Relaxed surfaces of Ag (P-3m1)

Miller indices refer to the conventional cell with roughly a = 5.7 Å, c = 28.0 Å. A slab's termination, or an adsorbate's site, needn't be the most stable one. Unless it was free, the lattice is the bulk crystal's, which may come from another functional.

A (10-11) slab (Ag135), relaxed in r2SCAN+rVV10 with the first 51 atoms held:
135
Lattice="5.7498 0 0 2.8749 27.9957 0 0 0 28.7033" pbc="T T F"
Ag 5.75 0.539 11.594
Ag 2.875 0.824 11.694
Ag 4.312 15.138 11.703
Ag 7.188 15.138 11.703
Ag 2.875 12.669 12.1
Ag 5.75 12.669 12.1
Ag 1.438 10.201 12.497
Ag 4.312 10.201 12.497
Ag 2.875 24.514 12.506
Ag 5.75 24.8 12.606
Ag 2.875 7.728 12.891
Ag 5.75 7.738 12.895
Ag 4.329 22.113 12.954
Ag 7.17 22.113 12.954
Ag 1.433 5.27 13.29
Ag 4.317 5.27 13.29
Ag 5.75 19.627 13.353
Ag 2.875 19.657 13.363
Ag 2.875 2.846 13.698
Ag 5.75 2.788 13.668
Ag 4.31 17.168 13.755
Ag 7.19 17.168 13.755
Ag 1.478 0.394 14.074
Ag 4.271 0.394 14.074
Ag 2.875 14.695 14.152
Ag 5.75 14.7 14.154
Ag 1.437 12.227 14.55
Ag 4.312 12.227 14.55
Ag 2.875 26.224 14.55
Ag 2.875 9.753 14.946
Ag 5.75 9.758 14.948
Ag 4.353 24.059 15.026
Ag 7.146 24.059 15.026
Ag 1.435 7.285 15.345
Ag 4.315 7.285 15.345
Ag 5.75 21.607 15.402
Ag 2.875 21.665 15.433
Ag 2.875 4.826 15.748
Ag 5.75 4.797 15.737
Ag 4.308 19.183 15.81
Ag 7.192 19.183 15.81
Ag 1.454 2.34 16.146
Ag 4.295 2.34 16.146
Ag 2.875 16.715 16.205
Ag 5.75 16.725 16.209
Ag 5.75 27.649 16.494
Ag 4.313 14.252 16.603
Ag 7.187 14.252 16.603
Ag 2.875 27.935 16.594
Ag 2.875 11.784 17
Ag 5.75 11.784 17
Ag 2.875 13.513 7.302
Ag 5.75 13.511 7.3
Ag 1.437 11.082 7.608
Ag 4.313 11.082 7.608
Ag 5.75 25.204 7.696
Ag 2.875 25.352 7.834
Ag 2.875 8.655 7.995
Ag 5.75 8.653 7.996
Ag 4.297 22.878 8.064
Ag 7.203 22.878 8.064
Ag 1.439 6.222 8.378
Ag 4.311 6.222 8.378
Ag 2.875 20.461 8.461
Ag 5.75 20.487 8.476
Ag 2.875 3.793 8.773
Ag 5.75 3.808 8.768
Ag 4.315 18.052 8.849
Ag 7.185 18.052 8.849
Ag 1.398 1.404 9.205
Ag 4.352 1.404 9.205
Ag 2.875 15.625 9.191
Ag 5.75 15.62 9.186
Ag 5.75 27.172 9.546
Ag 1.437 13.157 9.679
Ag 4.312 13.157 9.679
Ag 2.875 10.669 10.059
Ag 5.75 10.666 10.061
Ag 4.298 24.981 10.182
Ag 7.202 24.981 10.182
Ag 1.44 8.199 10.449
Ag 4.31 8.199 10.449
Ag 2.875 22.5 10.511
Ag 5.75 22.542 10.547
Ag 2.875 5.727 10.845
Ag 5.75 5.745 10.847
Ag 4.315 20.063 10.921
Ag 7.185 20.063 10.921
Ag 1.42 3.263 11.257
Ag 4.33 3.263 11.257
Ag 2.875 17.596 11.305
Ag 5.75 17.588 11.299
Ag 1.437 9.327 17.402
Ag 4.313 9.327 17.402
Ag 5.75 23.679 17.436
Ag 2.875 23.908 17.504
Ag 5.75 6.849 17.778
Ag 2.875 6.857 17.784
Ag 4.298 21.204 17.838
Ag 7.201 21.204 17.838
Ag 1.44 4.389 18.179
Ag 4.31 4.389 18.179
Ag 2.875 18.712 18.247
Ag 5.75 18.73 18.249
Ag 2.875 1.909 18.555
Ag 5.75 1.951 18.59
Ag 4.315 16.247 18.643
Ag 7.185 16.247 18.643
Ag 4.3 27.465 18.919
Ag 7.2 27.465 18.919
Ag 2.875 13.755 19.026
Ag 5.75 13.752 19.027
Ag 1.437 11.285 19.518
Ag 4.313 11.285 19.518
Ag 5.75 25.286 19.614
Ag 2.875 8.856 19.856
Ag 5.75 8.85 19.851
Ag 4.271 23.054 19.899
Ag 7.228 23.054 19.899
Ag 1.44 6.424 20.237
Ag 4.31 6.424 20.237
Ag 2.875 20.649 20.323
Ag 5.75 20.664 20.32
Ag 2.875 3.989 20.622
Ag 5.75 4.015 20.635
Ag 4.314 18.234 20.708
Ag 7.186 18.234 20.708
Ag 1.421 1.603 21.037
Ag 4.329 1.603 21.037
Ag 2.875 15.814 21.098
Ag 5.75 15.812 21.099
Ag 2.875 27.126 21.272
Ag 1.438 13.384 21.406
Ag 4.312 13.384 21.406
Ag 5.75 27.284 21.42

A (01-13) slab (Ag135), relaxed in r2SCAN+rVV10 with the first 49 atoms held:
135
Lattice="5.7498 0 0 -2.8749 31.3388 0 0 0 27.3562" pbc="T T F"
Ag -1.433 24.259 11.402
Ag 1.433 24.259 11.402
Ag 2.875 8.241 11.588
Ag 0 8.27 11.577
Ag -1.421 27.133 11.717
Ag 1.421 27.133 11.717
Ag 0 11.132 11.908
Ag 2.875 11.122 11.91
Ag -1.397 29.947 12.118
Ag 1.397 29.947 12.118
Ag 0 13.992 12.246
Ag 2.875 13.988 12.248
Ag 0 16.856 12.58
Ag 2.875 16.856 12.58
Ag 0 19.72 12.915
Ag 2.875 19.725 12.913
Ag 1.397 3.766 13.043
Ag 4.353 3.766 13.043
Ag 0 22.58 13.253
Ag 2.875 22.591 13.251
Ag 1.421 6.58 13.444
Ag 4.329 6.58 13.444
Ag 0 25.442 13.584
Ag 2.875 25.472 13.573
Ag 1.433 9.454 13.759
Ag 4.317 9.454 13.759
Ag 0 28.269 13.945
Ag 2.875 28.333 13.932
Ag 0 0.046 14.143
Ag 1.435 12.311 14.103
Ag 4.315 12.311 14.103
Ag 0 31.1 14.244
Ag 1.437 15.178 14.434
Ag 4.313 15.178 14.434
Ag 2.875 2.374 14.769
Ag -1.437 18.043 14.769
Ag 1.437 18.043 14.769
Ag -1.438 20.908 15.104
Ag 1.438 20.908 15.104
Ag 2.875 4.986 15.294
Ag 0 4.701 15.395
Ag -1.44 23.775 15.435
Ag 1.44 23.775 15.435
Ag 0 7.752 15.607
Ag 2.875 7.817 15.594
Ag -1.442 26.632 15.779
Ag 1.442 26.632 15.779
Ag 0 10.614 15.965
Ag 2.875 10.644 15.955
Ag 0.001 6.014 7.246
Ag 2.874 6.027 7.225
Ag -1.436 24.744 7.446
Ag 1.436 24.743 7.445
Ag 0 8.825 7.532
Ag 2.873 8.833 7.53
Ag -1.429 27.558 7.793
Ag 1.429 27.557 7.793
Ag 0 11.644 7.879
Ag 2.875 11.648 7.878
Ag -0.001 14.486 8.213
Ag 2.877 14.486 8.213
Ag 0 17.334 8.547
Ag 2.875 17.332 8.547
Ag 1.491 1.553 8.705
Ag 4.268 1.559 8.697
Ag -0.001 20.174 8.879
Ag 2.876 20.168 8.879
Ag 1.459 4.282 8.966
Ag 4.293 4.285 8.967
Ag 0 23.009 9.158
Ag 2.875 22.998 9.151
Ag 1.442 7.13 9.377
Ag 4.307 7.129 9.378
Ag 0 25.922 9.573
Ag 2.875 25.89 9.573
Ag 1.439 9.961 9.717
Ag 4.31 9.961 9.718
Ag 0 28.937 9.848
Ag 2.874 28.752 9.874
Ag 4.312 12.816 10.048
Ag 1.438 12.814 10.052
Ag -0.003 0.053 10.385
Ag -1.437 15.667 10.385
Ag 1.438 15.668 10.381
Ag -1.437 18.529 10.719
Ag 1.437 18.527 10.719
Ag 0.002 2.697 10.866
Ag 2.879 2.463 10.983
Ag -1.438 21.403 11.042
Ag 1.438 21.401 11.043
Ag 2.874 5.4 11.216
Ag 0.001 5.468 11.207
Ag -1.46 29.545 16.098
Ag 1.459 29.55 16.099
Ag 0.002 13.476 16.316
Ag 2.874 13.486 16.316
Ag 1.39 1.023 16.605
Ag 4.349 1.034 16.611
Ag 0 16.362 16.63
Ag 2.875 16.366 16.631
Ag 0 19.231 16.966
Ag 2.875 19.23 16.967
Ag 0 22.092 17.298
Ag 2.875 22.089 17.3
Ag 1.426 6.079 17.372
Ag 2.854 3.31 17.556
Ag 4.315 5.837 17.585
Ag 0 24.948 17.63
Ag 2.875 24.945 17.631
Ag -0.013 3.249 17.748
Ag 1.443 8.948 17.77
Ag 4.32 8.872 17.779
Ag 0 27.824 17.923
Ag 2.874 27.815 17.937
Ag 1.439 11.865 18.215
Ag 4.314 11.852 18.202
Ag -0.003 30.686 18.354
Ag 2.871 30.692 18.38
Ag 1.438 14.715 18.469
Ag 4.313 14.708 18.468
Ag -1.437 17.559 18.795
Ag 1.437 17.562 18.796
Ag -1.438 20.422 19.132
Ag 1.437 20.423 19.132
Ag -1.437 23.269 19.468
Ag 1.437 23.27 19.468
Ag 1.531 4.727 19.642
Ag 0.026 7.203 19.588
Ag 2.883 7.228 19.587
Ag -1.435 26.112 19.784
Ag 1.436 26.112 19.784
Ag -0.001 10.053 19.881
Ag 2.883 10.064 19.882
Ag -1.437 28.927 20.07
Ag 1.434 28.927 20.07
